Relaxed structures: Ti3La on amorphous ZrO2

The learned potential PET-MAD made the oxide and the electrode by melting and quenching. DFT then relaxed the atoms toward forces of 0.1 eV/Å.

A periodic stack of oxide and electrode (La14O84Ti40Zr42), relaxed in r2SCAN:
180
Lattice="10.5 0 0 0 10.5 0 0 0 25.536" pbc="T T T"
Zr 0.988 5.725 0.099
Zr 3.708 9.229 0.147
Zr 3.255 2.408 0.165
Zr 9.171 9.012 0.66
O 7.834 7.388 0.763
Zr 9.999 2.052 0.895
O 0.211 7.524 0.863
O 0.413 3.981 1.035
Zr 6.67 0.946 1.069
O 3.247 0.376 1.199
O 5.175 2.582 1.192
O 4.905 7.867 1.315
O 7.932 2.652 1.436
O 0.119 10.487 1.545
Zr 6.686 4.296 1.77
O 4.804 5.312 1.761
O 7.466 9.697 1.752
O 2.026 5.831 1.93
O 2.641 2.715 2.072
O 2.521 8.579 2.152
Zr 6.867 7.909 2.51
Zr 1.849 10.498 2.665
O 7.455 5.886 2.837
Zr 3.718 6.809 2.803
O 0.014 2.285 2.934
Zr 0.674 7.409 2.881
O 5.804 0.864 3.022
Zr 1.268 4.023 3.003
O 9.163 8.047 3.092
Zr 4.366 2.5 3.269
O 10.374 5.564 3.324
O 6.048 3.688 3.587
O 5.278 7.375 3.913
O 8.566 0.554 3.982
O 3.029 1 4.098
O 3.22 4.186 4.062
O 0.909 9.214 4.106
O 2.262 6.871 4.255
Zr 8.735 6.052 4.455
O 7.232 8.905 4.58
Zr 6.655 0.519 4.823
Zr 9.564 2.216 4.807
O 8.573 4.109 4.915
Zr 9.459 9.401 4.934
O 0.807 3.566 5.024
O 5.133 2.175 5.354
O 10.056 7.3 5.455
Zr 6.644 3.829 5.73
O 10.339 0.71 5.824
O 7.655 1.985 5.845
O 7.088 6.102 5.852
Zr 5.82 7.887 5.879
Zr 2.498 4.302 5.964
Zr 1.78 7.986 5.954
O 5.28 9.999 6.085
Zr 3.633 0.962 6.165
O 2.451 9.878 6.442
O 3.831 7.674 6.487
O 2.661 2.566 7.033
O 1.807 5.929 6.955
O 6.811 3.863 7.742
La 0.642 0.249 7.934
La 10.142 7.06 7.94
Ti 3.822 9.176 7.919
Ti 3.44 6.448 8.142
La 6.715 6.168 8.534
La 4.757 3.055 8.779
La 1.54 3.943 9.194
La 6.958 9.982 9.175
La 8.704 3.466 9.476
Ti 2.043 8.322 9.779
Ti 3.456 0.189 10.117
Ti 4.588 8.236 10.502
Ti 9.228 6.623 10.902
Ti 4.315 5.361 11.04
Ti 10.201 9.238 11.041
Ti 1.033 1.086 11.228
Ti 8.565 1.187 11.443
Ti 6.737 6.144 11.623
Ti 6.188 3.073 11.688
La 1.563 5.986 11.786
Ti 3.364 2.76 11.856
Ti 7.778 8.921 12.142
Ti 5.369 0.372 12.332
Ti 2.641 9.431 12.393
Ti 0.381 3.037 12.451
Ti 8.596 4.522 12.856
Ti 10.095 7.702 13.248
Ti 5.314 8.137 13.187
Ti 9.801 0.081 13.492
Ti 5.633 4.958 13.569
Ti 7.562 1.896 13.774
Ti 2.249 1.393 13.887
Ti 4.904 2.442 14.175
Ti 7.651 6.767 14.323
Ti 2.178 3.969 14.578
Ti 7.022 9.72 14.58
La 2.996 6.707 14.668
Ti 1.341 9.549 14.72
Ti 4.222 10.221 14.739
Ti 10.268 2.599 14.85
Ti 7.851 4.112 15.337
Ti 10.137 5.55 15.301
Ti 9.412 8.458 15.66
Ti 9.719 0.469 16.39
La 5.018 4.776 16.896
La 6.714 1.617 17.245
La 2.584 1.794 17.295
Ti 9.978 3.441 17.314
Ti 1.709 5.046 17.277
Ti 8.129 6.061 17.252
La 5.485 8.609 17.281
La 1.697 8.477 17.502
O 6.337 6.471 18.001
O 5.037 2.963 18.36
Ti 8.95 8.975 18.567
O 5.269 0.155 18.736
O 1.656 6.245 18.843
Ti 9.39 1.173 19.214
O 9.739 3.117 19.211
O 3.623 8.406 19.162
O 7.033 8.768 19.182
O 8.276 5.33 19.333
O 0.192 8.302 19.295
Zr 10.159 6.301 19.485
O 7.582 1.855 19.711
Zr 3.475 6.452 19.726
O 2.899 1.839 19.809
Zr 7.13 6.934 19.964
Zr 3.698 10.294 20.096
Zr 1.098 3.169 20.239
Zr 6.76 0.022 20.296
Zr 4.484 3.055 20.316
O 0.441 1.293 20.434
O 8.923 10.034 20.396
Zr 8.231 3.699 20.577
Zr 0.646 9.792 20.622
O 2.882 4.461 20.664
O 5.28 6.354 20.684
O 6.293 3.844 21.063
O 10.321 4.791 21.052
O 5.122 1.218 21.198
O 5.211 9.299 21.376
O 3.076 6.953 21.881
O 2.348 10.077 21.864
O 9.068 2.609 22.037
O 7.236 7.476 22.147
O 0.351 8.143 22.057
Zr 8.867 8.78 22.19
O 4.279 3.266 22.52
Zr 5.187 7.487 22.486
O 7.3 10.381 22.508
O 1.391 3.086 22.608
Zr 2.861 4.71 22.743
O 8.007 4.88 22.758
O 10.159 0.158 22.883
Zr 5.207 0.283 23.127
Zr 6.116 3.947 23.173
Zr 9.986 4.317 23.153
Zr 1.992 8.079 23.216
O 4.691 5.55 23.329
Zr 1.521 0.908 23.446
Zr 8.521 1.317 23.494
O 1.207 5.752 23.526
O 4.089 8.996 23.591
O 6.529 2.043 23.824
O 3.539 1.224 23.983
O 8.928 8.418 24.234
Zr 7.853 6.582 24.332
O 5.894 7.374 24.449
O 9.537 2.8 24.509
O 1.787 9.619 24.547
O 9.559 5.551 24.83
O 3.084 4.356 25.018
O 2.865 7.178 25.044
O 6.477 4.864 25.204
O 1.318 1.781 25.274
O 5.507 10.406 25.278
Zr 4.632 6.053 25.392
O 8.582 0.549 25.472

A periodic stack of oxide and electrode (La14O84Ti40Zr42), relaxed in r2SCAN:
180
Lattice="10.5 0 0 0 10.5 0 0 0 25.1169" pbc="T T T"
O 4.762 7.098 0.014
Zr 5.957 5.449 0.078
Zr 1.131 3.509 0.254
O 1.99 1.652 0.359
Zr 8.375 9.031 0.713
Zr 8.446 3.492 0.805
O 10.113 4.895 0.798
O 2.17 6.498 1
O 9.845 7.355 1.149
O 9.984 2.332 1.333
Zr 1.189 8.363 1.439
O 10.188 9.854 1.407
O 4.702 1.424 1.525
O 7.483 5.311 1.525
O 7.686 0.347 1.62
O 6.841 2.739 1.785
O 2.469 3.741 1.877
O 4.967 5.004 1.901
O 2.64 10.012 1.886
O 7.401 8.173 2.164
Zr 2.858 1.802 2.333
Zr 9.642 0.809 2.718
Zr 3.032 5.665 2.718
Zr 9.741 5.743 2.836
O 4.264 7.371 2.971
Zr 6.385 1.127 3.106
Zr 6.51 4.46 3.214
O 0.964 1.603 3.312
O 1.69 7.908 3.299
O 8.605 4.211 3.407
O 5.394 9.909 3.455
O 1.034 5.232 3.583
Zr 6.239 7.962 3.685
Zr 3.455 9.131 3.721
O 8.137 1.022 4.148
O 3.409 1.277 4.196
O 5.846 2.788 4.245
O 9.469 7.085 4.255
O 10.321 9.974 4.337
O 3.657 4.645 4.478
O 6.438 6.071 4.529
Zr 1.352 0.918 5.159
O 7.402 8.769 5.18
Zr 0.732 8.085 5.326
O 4.694 8.195 5.289
O 2.281 9.618 5.271
Zr 4.204 2.823 5.694
Zr 1.527 4.744 5.684
O 2.44 6.703 5.656
Zr 4.483 6.153 5.92
Zr 8.866 10.197 5.915
O 2.081 2.712 5.992
Zr 8.34 7.029 6.098
O 10.144 1.504 6.177
O 0.1 6.289 6.445
O 8.242 4.929 6.471
Zr 8.578 2.898 6.619
O 4.757 1.28 6.788
O 5.331 4.16 6.865
La 5.605 9.625 6.853
O 7.64 0.945 7.17
O 1.376 8.433 7.43
O 8.134 8.905 7.608
Ti 2.085 6.577 7.687
Ti 9.852 5.15 7.936
Ti 6.834 5.059 7.986
Ti 10.104 8.548 8.154
La 0.948 2.357 8.298
Ti 3.976 4.637 8.45
La 5.788 2.162 8.805
Ti 4.817 7.023 8.762
Ti 8.242 0.086 8.943
Ti 7.488 7.74 9.108
Ti 2.276 8.784 9.194
Ti 8.594 3.371 9.663
Ti 1.437 5.122 9.85
Ti 0.243 10.186 10.264
Ti 8.598 5.772 10.366
Ti 5.834 5.084 10.512
Ti 0.302 7.421 10.642
La 2.895 1.163 10.873
Ti 3.461 6.606 10.919
La 5.43 9.314 10.965
Ti 9.096 1.428 11.276
Ti 8.554 9.1 11.274
Ti 2.918 3.879 11.532
Ti 0.038 3.737 11.779
Ti 2.074 8.755 12.076
Ti 6.75 6.963 12.24
La 6.198 1.449 12.378
Ti 7.694 4.142 12.408
Ti 1.742 6.043 12.753
Ti 1.015 1.284 12.906
Ti 4.952 4.482 13.202
La 9.396 6.22 13.615
Ti 9.08 2.057 13.842
Ti 4.181 7.102 13.761
La 10.123 9.333 14.025
Ti 1.885 3.8 14.296
La 3.908 1.769 14.596
Ti 2.796 9.438 14.652
Ti 6.374 5.983 14.946
La 6.615 9.121 15.035
Ti 6.916 3.411 15.084
Ti 1.861 6.837 15.335
Ti 0.955 1.335 15.629
Ti 9.947 3.849 15.654
Ti 3.972 5.082 15.845
Ti 4.047 7.851 16.524
Ti 1.859 3.41 17.108
La 9.275 6.822 17.081
Ti 1.512 9.037 17.073
La 8.537 1.086 17.413
O 5.561 8.897 17.358
O 0.31 4.789 17.46
La 4.54 0.664 17.614
O 8.318 8.888 18.131
O 3.245 4.397 18.173
Zr 2.054 6.176 18.23
La 6.154 4.798 18.287
Ti 1.315 1.047 18.47
O 0.618 7.776 18.532
O 5.175 2.665 18.854
O 8.069 2.938 18.947
Zr 6.489 8.872 19.139
O 6.886 0.448 19.236
Zr 9.949 3.929 19.172
O 8.623 5.672 19.216
Zr 9.977 9.197 19.43
O 6.149 6.862 19.729
O 3.349 7.043 19.65
Zr 2.62 8.981 19.66
O 10.235 0.702 19.757
Zr 3.297 3.03 19.813
O 4.598 9.687 19.8
O 0.945 5.124 20.087
O 2.508 0.809 20.215
Zr 6.679 2.188 20.246
O 4.462 4.53 20.907
O 8.334 8.602 20.863
Zr 7.831 6.271 21.039
O 0.9 8.734 20.976
O 10.066 3.16 21.186
O 4.783 2.018 21.303
O 7.274 4.181 21.318
Zr 4.493 6.506 21.313
Zr 0.868 1.489 21.385
Zr 4.154 0.047 21.74
O 2.253 3.094 21.774
O 7.812 1.522 21.86
Zr 0.947 4.909 22.09
O 2.577 6.089 22.073
O 6.027 9.802 22.136
O 9.37 5.671 22.268
O 6.393 6.996 22.256
Zr 8.148 10.059 22.401
O 10.133 0.177 22.495
Zr 8.539 3.351 22.708
O 2.217 0.074 22.843
O 3.976 8.125 22.789
Zr 4.136 3.513 22.906
Zr 0.773 8.938 22.924
O 4.676 5.444 23.341
O 10.45 3.535 23.649
O 0.774 6.662 23.624
O 4.321 1.407 23.697
Zr 5.795 8.399 23.816
O 9.425 8.532 23.767
O 2.484 4.375 24.094
Zr 2.957 6.585 24.107
O 7.961 4.761 24.223
O 7.332 10.006 24.274
O 7.901 2.208 24.407
Zr 9.338 6.373 24.398
O 5.522 3.433 24.511
O 7.404 7.295 24.746
O 2.023 8.746 24.671
Zr 3.097 0.066 24.829
Zr 6.036 1.415 25.028
O 4.965 9.888 25.018

A periodic stack of oxide and electrode (La14O84Ti40Zr42), relaxed in r2SCAN:
180
Lattice="10.5 0 0 0 10.5 0 0 0 25.612" pbc="T T T"
Zr 7.272 9.239 0.034
O 2.685 1.965 0.051
Zr 3.629 3.901 0.093
O 5.392 5.135 0.093
Zr 7.363 1.96 0.233
O 9.2 3.089 0.284
O 1.462 7.93 0.337
O 0.562 0.782 0.789
O 9.256 8.48 0.797
O 8.402 0.328 0.871
O 2.667 5.459 0.999
O 5.788 0.09 1.139
O 7.699 5.754 1.165
O 3.066 10.169 1.346
Zr 5.619 6.545 1.547
O 10.415 5.673 1.605
O 0.994 3.237 1.719
O 4.257 7.975 1.777
O 6.892 8.186 1.896
O 7.128 2.929 2.018
Zr 2.181 1.532 2.133
O 3.682 3.298 2.204
Zr 1.984 8.525 2.233
Zr 9.376 3.751 2.273
Zr 8.94 7.046 2.341
Zr 9.818 10.288 2.318
Zr 5.043 9.574 2.848
Zr 1.958 4.78 2.861
Zr 5.435 2.367 3.033
O 0.005 8.267 3.113
O 9.68 1.93 3.226
O 1.306 10.421 3.174
O 3.943 0.862 3.333
O 2.099 6.747 3.293
O 5.579 5.923 3.399
O 8.444 5.168 3.473
O 6.419 0.695 3.65
O 0.207 4.29 4.072
O 3.354 8.894 4.053
O 2.02 2.248 4.234
O 8.942 10.008 4.181
O 8.47 7.316 4.639
O 6.048 8.789 4.561
O 5.322 3.196 4.784
O 2.901 4.919 4.779
Zr 2.444 0.077 4.966
Zr 6.339 6.776 4.983
Zr 0.045 2.369 5.088
Zr 2.717 7.017 5.242
Zr 7.283 10.256 5.199
Zr 9.291 5.384 5.331
Zr 10.091 8.638 5.435
O 0.532 6.569 5.673
O 0.533 0.519 5.809
O 8.82 3.319 5.849
Zr 3.196 3.264 5.903
O 4.61 6.969 6.024
O 1.763 8.813 6.001
O 7.203 5.359 6.221
O 3.461 1.175 6.313
Zr 6.653 3.355 6.353
O 6.851 1.316 6.47
O 1.34 3.111 6.671
O 8.586 9.523 6.702
O 4.728 3.562 7.261
Ti 0.457 6.551 7.68
Ti 1.464 8.688 8.036
Ti 8.999 8.376 8.201
La 4.87 0.903 8.295
La 1.441 1.272 8.337
La 4.861 7.655 8.42
La 8.242 1.024 8.463
La 7.937 5.513 8.97
La 4.327 4.213 9.513
Ti 2.504 6.866 9.898
La 0.509 4.041 10.011
Ti 0.12 7.697 10.317
Ti 2.947 9.559 10.303
Ti 7.425 8.222 10.477
La 9.776 10.356 10.812
Ti 7.016 2.986 10.863
Ti 5.745 0.183 10.965
Ti 3.265 1.67 11.383
Ti 6.186 5.8 11.738
Ti 4.327 7.787 11.928
Ti 8.709 6.095 12.15
Ti 1.127 6.304 12.287
Ti 9.267 3.183 12.609
Ti 0.927 1.193 12.65
Ti 1.894 9.071 12.694
Ti 7.518 0.897 12.846
Ti 3.792 5.081 12.778
Ti 5.322 2.53 12.956
Ti 6.851 8.689 12.953
Ti 1.581 3.676 13.077
Ti 4.407 10.308 13.17
Ti 9.87 8.199 13.297
Ti 7.18 4.369 14.004
Ti 5.236 6.758 14.292
Ti 2.946 1.798 14.431
Ti 9.845 5.334 14.38
Ti 9.564 0.089 14.461
Ti 2.471 7.305 14.529
Ti 7.819 6.982 14.85
Ti 0.086 2.63 15.023
Ti 4.798 3.974 15.181
Ti 7.886 1.941 15.346
Ti 1.577 9.923 15.346
Ti 5.309 1.27 15.6
Ti 4.305 9.16 15.6
Ti 7.092 9.799 15.556
La 2.092 4.867 16.454
La 9.959 8.029 16.748
Ti 9.94 1.094 17.14
La 8.247 4.206 17.308
Ti 2.514 8.199 17.466
La 5.732 6.856 17.748
La 2.618 1.424 17.844
O 1.431 6.543 18.258
O 3.564 4.175 18.737
O 2.416 9.493 18.944
O 4.807 1.245 19.191
O 6.55 9.192 19.233
La 7.44 1.027 19.28
O 6.824 3.502 19.264
O 9.969 8.117 19.258
Zr 4.494 9.568 19.29
O 9.401 4.611 19.558
Zr 3.082 6.008 19.633
Zr 0.44 9.977 19.676
Zr 0.187 6.229 19.916
Zr 0.041 2.79 19.969
Zr 4.813 3.149 19.981
O 6.941 6.2 20.046
O 4.616 7.454 19.982
Zr 8.057 8.167 20.135
O 1.419 1.349 20.36
O 1.348 4.493 20.683
Zr 7.773 4.47 20.898
O 1.791 7.133 20.891
O 8.928 9.994 20.895
O 8.895 2.398 21.173
O 4.077 5.143 21.295
O 3.928 9.951 21.288
O 9.252 6.751 21.371
O 3.649 2.495 21.515
O 6.129 3.512 21.621
O 1.187 9.66 21.643
Zr 5.5 6.577 21.695
O 6.539 0.783 21.772
O 6.913 8.291 21.968
Zr 2.421 0.766 22.156
Zr 8.517 0.602 22.61
Zr 2.456 4.186 22.561
O 7.204 5.654 22.703
O 4.281 7.788 22.72
Zr 2.152 8.075 22.683
Zr 5.431 9.659 22.671
O 1.504 2.388 23.028
Zr 5.551 2.419 23.206
Zr 8.758 7.358 23.268
O 4.254 0.82 23.402
O 2.159 6.101 23.412
O 4.121 3.837 23.707
O 0.306 7.784 23.712
O 9.972 1.061 23.931
O 8.742 9.325 23.909
O 2.19 9.871 23.994
O 6.994 0.66 24.176
O 7.185 3.283 24.181
O 9.427 5.734 24.42
O 1.574 4.163 24.722
O 7.213 7.317 24.711
O 5.327 9.241 24.659
Zr 7.423 5.205 24.876
Zr 0.584 2.357 25.064
Zr 0.254 9.52 25.09
Zr 0.901 6.108 25.192
Zr 4.173 0.313 25.421
O 5.212 2.232 25.514

A periodic stack of oxide and electrode (La14O84Ti40Zr42), relaxed in r2SCAN:
180
Lattice="10.5 0 0 0 10.5 0 0 0 24.7974" pbc="T T T"
O 6.364 3.849 0.021
Zr 7.982 5.203 0.1
O 2.331 5.749 0.099
O 8.931 3.007 0.294
Zr 4.154 9.363 0.282
Zr 7.132 1.941 0.353
Zr 4.478 5.816 0.444
O 8.088 10.348 0.609
O 0.134 1.169 1.014
O 8.532 7.188 1.196
O 0.866 3.581 1.331
O 2.943 0.031 1.355
O 5.465 1.369 1.379
O 3.798 7.613 1.376
O 0.193 8.992 1.362
O 3.759 4.093 1.564
O 5.895 9.002 1.696
O 0.632 6.511 1.988
O 8.372 4.588 2.097
O 5.753 5.977 2.078
Zr 9.612 2.86 2.345
Zr 1.934 4.973 2.307
Zr 1.286 0.092 2.446
O 7.857 1.777 2.444
Zr 4.243 2.341 2.678
Zr 6.992 10.378 2.763
Zr 9.741 7.764 2.938
Zr 4.861 7.657 3.147
Zr 6.986 5.147 3.434
O 8.682 9.501 3.427
O 2.675 1.333 3.617
O 0.004 1.421 3.676
O 0.247 4.101 3.712
O 3.126 6.39 3.651
O 5.477 3.637 3.788
O 0.796 9.227 3.908
O 5.552 1.015 3.974
O 2.803 3.828 3.95
O 8.276 6.614 4.103
O 6.107 8.975 4.272
O 5.69 6.357 4.723
O 0.235 6.844 4.738
O 7.994 3.889 4.783
Zr 1.393 2.607 4.88
Zr 2.148 7.894 5.058
Zr 4.019 4.978 5.15
Zr 9.763 10.394 5.217
Zr 6.573 2.45 5.282
Zr 9.667 5.14 5.307
Zr 4.735 10.051 5.425
O 8.064 1.072 5.545
Zr 7.069 7.581 5.936
O 8.707 8.824 6.144
O 0.87 0.973 6.167
O 0.255 3.706 6.281
O 3.076 6.397 6.282
O 2.949 9.451 6.263
O 5.513 4.057 6.392
O 5.299 1.258 6.528
Ti 10.212 7.595 6.731
O 8.309 5.954 6.762
O 5.728 8.973 6.878
Ti 1.337 9.876 7.368
Ti 6.582 5.138 7.6
La 7.163 0.422 7.863
La 1.68 5.051 7.86
La 10.294 2.151 8.11
La 4.204 2.674 8.143
La 3.818 7.852 8.226
Ti 9.181 9.244 8.276
Ti 8.819 6.326 8.786
Ti 6.476 8.15 8.913
Ti 0.713 7.836 9.26
Ti 7.238 3.45 9.965
Ti 6.418 5.923 10.267
Ti 1.971 10.168 10.333
Ti 3.882 4.933 10.644
Ti 7.336 0.524 10.722
Ti 2.201 2.6 10.707
Ti 10.046 0.041 10.79
Ti 8.143 8.356 10.77
Ti 4.56 10.292 10.784
Ti 9.95 2.952 10.957
Ti 1.219 5.279 11.149
Ti 8.849 5.345 11.347
Ti 2.848 7.682 11.4
Ti 4.912 2.513 11.541
Ti 10.497 7.88 11.765
Ti 5.676 8.052 11.87
Ti 7.925 2.33 12.515
Ti 6.454 4.517 12.691
Ti 3.221 1.019 12.995
Ti 8.669 9.976 12.986
Ti 5.983 0.139 13.141
Ti 2.776 3.818 13.059
Ti 4.292 6.12 13.219
Ti 1.269 9.394 13.238
Ti 10.305 4.339 13.341
Ti 1.555 6.509 13.661
Ti 3.854 8.906 13.691
La 8.313 6.94 13.831
La 0.153 1.608 13.922
Ti 5.13 2.686 14.509
Ti 7.874 3.35 14.917
Ti 6.102 8.276 14.9
Ti 7.718 0.723 15.649
La 5.531 5.379 16.095
La 2.344 3.976 16.199
La 4.919 0.032 16.443
La 1.776 0.759 16.392
La 9.505 9.083 16.38
La 9.43 5.692 16.753
La 2.889 7.583 16.753
Ti 6.381 2.615 17.11
Ti 9.212 2.428 17.288
Zr 6.673 7.853 18.022
O 0.544 2.203 18.084
O 0.582 9.678 18.056
O 7.575 6.033 18.241
O 4.826 6.867 18.318
O 5.623 1.486 18.525
O 2.906 0.643 18.57
O 5.456 4.042 18.57
O 0.53 5.777 18.57
O 2.767 4.141 18.727
Zr 7.402 0.382 18.809
O 5.685 9.496 18.78
O 8.311 8.897 19.105
Zr 7.538 4.254 19.23
Zr 0.336 7.757 19.218
O 2.404 8.059 19.211
Zr 3.995 2.418 19.3
Zr 0.664 3.898 19.397
Zr 0.831 0.456 19.639
Zr 3.821 9.562 19.6
Zr 4.231 5.456 19.66
O 9.327 1.056 19.896
O 9.229 4.032 20.423
O 1.747 2.174 20.509
O 0.107 9.228 20.667
O 4.352 0.932 20.757
O 6.899 2.936 20.835
O 9.43 6.978 20.841
O 5.954 5.674 20.861
O 7.175 0.081 20.993
O 4.095 3.725 21.037
O 2.274 10.143 21.066
O 1.072 4.808 21.267
O 3.468 6.555 21.305
Zr 8.683 9.039 21.272
O 4.714 8.808 21.398
Zr 8.593 1.938 21.598
Zr 9.665 5.345 21.993
Zr 5.593 0.274 22.319
Zr 2.774 1.556 22.264
Zr 5.526 7.04 22.32
Zr 2.598 8.507 22.331
O 7.244 8.146 22.447
Zr 5.869 3.674 22.454
O 9.215 0.136 22.608
O 9.866 3.084 22.635
Zr 2.521 5.232 22.644
O 7.729 4.898 22.814
O 1.266 6.869 22.764
O 4.688 2.062 23.013
O 7.115 1.781 23.112
O 3.575 10.291 23.235
O 2.199 3.33 23.335
O 4.595 5.169 23.254
O 1.102 1.036 23.408
O 3.988 7.678 23.679
O 9.457 8.322 23.801
O 5.918 9.747 24.04
O 9.934 5.489 24.127
O 1.534 8.944 24.064
Zr 0.467 2.772 24.268
Zr 10.328 10.161 24.318
O 6.369 6.699 24.41
Zr 7.538 8.499 24.628
Zr 0.576 7.176 24.784

A periodic stack of oxide and electrode (La14O84Ti40Zr42), relaxed in r2SCAN:
180
Lattice="10.5 0 0 0 10.5 0 0 0 24.9188" pbc="T T T"
Zr 2.357 7.878 0.013
Zr 2.182 2.696 0.063
Zr 9.745 0.009 0.309
Zr 7.346 3.377 0.299
Zr 9.866 5.653 0.442
O 3.421 1.302 0.935
O 0.746 4.044 1.006
O 1.067 6.67 0.989
O 5.818 10.049 0.953
O 8.563 1.744 1.146
O 3.334 4.051 1.157
O 0.759 1.377 1.292
O 5.956 2.157 1.439
O 5.965 4.701 1.366
O 3.659 6.643 1.387
O 3.07 9.2 1.379
O 6.333 7.506 1.569
O 8.659 4.325 1.773
O 8.592 9.715 1.968
Zr 2.106 5.312 2.237
O 9.314 6.789 2.176
Zr 7.02 0.577 2.309
Zr 4.687 8.414 2.369
Zr 2.348 0.43 2.452
Zr 10.097 2.714 2.499
Zr 7.409 5.976 2.465
Zr 5.192 3.373 3.084
O 0.672 9.466 3.268
O 3.722 1.828 3.521
Zr 9.331 8.449 3.453
O 5.968 9.671 3.55
O 0.705 4.22 3.586
O 3.514 4.491 3.636
O 1.185 1.637 3.742
O 6.671 4.623 3.831
O 9.006 1.749 3.898
O 1.994 6.556 3.916
O 3.276 9.715 3.92
O 6.289 1.714 4.048
O 7.666 7.28 4.02
O 4.676 7.389 4.054
Zr 1.857 8.431 4.756
Zr 4.749 0.472 4.971
Zr 2.417 2.906 4.952
O 8.579 9.734 4.967
O 10.366 7.503 5.084
Zr 0.319 5.525 5.202
Zr 10.393 0.835 5.294
Zr 3.895 5.875 5.298
Zr 6.437 8.415 5.25
O 4.905 3.816 5.53
Zr 7.576 1.067 5.725
O 8.972 4.865 5.668
O 0.652 2.581 5.998
Zr 6.931 4.635 5.964
O 2.184 4.738 5.969
O 5.865 6.428 6.029
O 3.287 1.462 6.142
O 0.993 9.765 6.088
O 2.741 7.426 6.339
O 4.771 9.365 6.423
O 7.348 2.881 7.065
O 9.363 0.854 7.217
La 9.245 8.598 7.303
La 4.668 2.678 7.723
La 9.784 3.551 7.686
La 2.738 9.703 7.753
Ti 6.042 9.954 7.859
La 2.377 5.783 8.376
La 5.571 6.847 8.355
Ti 7.687 1.284 8.613
Ti 10.35 0.522 9.082
La 6.833 4.201 9.803
Ti 5.269 1.047 10.244
Ti 1.394 2.551 10.162
Ti 8.388 9.765 10.317
Ti 0.065 5.339 10.535
Ti 0.628 8.297 10.54
Ti 2.552 0.063 10.678
Ti 9.278 2.279 10.783
Ti 8.168 6.992 10.803
Ti 3.476 7.908 10.802
Ti 3.394 3.685 11.123
Ti 6.017 8.963 11.159
Ti 0.05 0.107 11.791
Ti 5.045 5.804 11.973
Ti 7.194 0.973 12.224
Ti 8.494 4.5 12.342
Ti 2.171 6.245 12.338
Ti 4.614 0.217 12.684
Ti 5.57 3.192 12.713
Ti 0.713 3.791 12.667
Ti 10.01 6.762 12.695
Ti 2.159 9.096 12.826
Ti 2.243 1.621 12.873
Ti 8.214 8.993 12.866
Ti 7.233 6.599 13.443
Ti 4.576 7.844 13.595
Ti 3.121 3.895 14.016
La 9.43 1.147 14.389
Ti 5.146 5.339 14.729
Ti 6.5 9.951 14.741
Ti 0.397 8.355 14.811
Ti 4.904 1.736 14.889
Ti 10.299 5.217 14.984
Ti 2.377 6.352 15.024
Ti 1.019 2.763 15.387
La 7.421 3.398 15.448
La 2.53 10.475 15.922
La 8.339 7.329 16.411
Ti 5.937 0.5 17.227
Ti 1.383 4.69 17.169
La 4.745 7.584 17.19
Ti 9.461 3.459 17.334
Ti 1.129 7.295 17.375
La 4.085 3.165 17.662
La 9.392 10.193 18.018
O 4.484 10.059 18.218
O 1.397 0.357 18.269
Zr 6.679 4.83 18.475
O 6.956 6.916 18.483
O 4.678 5.416 18.568
O 2.664 7.833 18.616
O 9.664 1.882 18.712
O 10.162 7.535 18.676
O 7.075 0.706 18.82
O 2.088 4.242 18.977
Zr 1.163 2.315 19.08
O 8.578 4.236 19.07
Zr 2.699 9.757 19.316
Zr 10.316 5.38 19.44
O 3.27 1.878 19.723
Zr 3.076 5.941 19.652
O 5.995 3.136 19.796
Zr 7.961 2.276 19.874
Zr 5.269 0.808 20.093
O 8.422 8.988 20.238
Zr 6.801 7.422 20.454
O 4.582 7.318 20.689
O 1.181 9.367 20.652
O 1.243 6.507 20.769
Zr 10.148 8.071 20.806
O 0.281 3.975 20.95
O 8.884 6.397 20.914
O 6.083 9.425 20.862
O 3.623 10.132 21.087
O 6.508 5.513 21.223
O 1.118 1.503 21.319
O 8.93 1.124 21.38
O 3.21 4.523 21.38
O 8.093 3.552 21.742
Zr 2.91 2.477 21.787
O 4.818 1.814 21.943
Zr 6.048 3.482 21.986
Zr 7.797 10.046 22.029
Zr 4.479 8.628 22.218
Zr 9.921 2.663 22.369
Zr 1.488 5.315 22.42
O 9.881 9.231 22.413
O 7.223 7.797 22.564
Zr 1.206 10.243 22.603
Zr 8.105 5.683 22.742
O 2.566 8.642 23.011
O 1.368 3.406 23.196
O 10.299 6.084 23.313
O 5.62 9.964 23.329
O 2.755 1.089 23.448
O 10.384 1.143 23.677
O 6.345 4.762 23.712
O 6.629 2.131 23.753
O 4.059 3.31 23.85
O 2.734 5.96 23.864
O 8.987 4.008 24.044
O 4.902 7.467 24.074
O 8.108 9.861 24.163
Zr 4.921 1.141 24.325
Zr 6.742 8.354 24.623
O 8.059 6.564 24.741
Zr 4.515 5.287 24.757
O 0.795 9.328 24.77
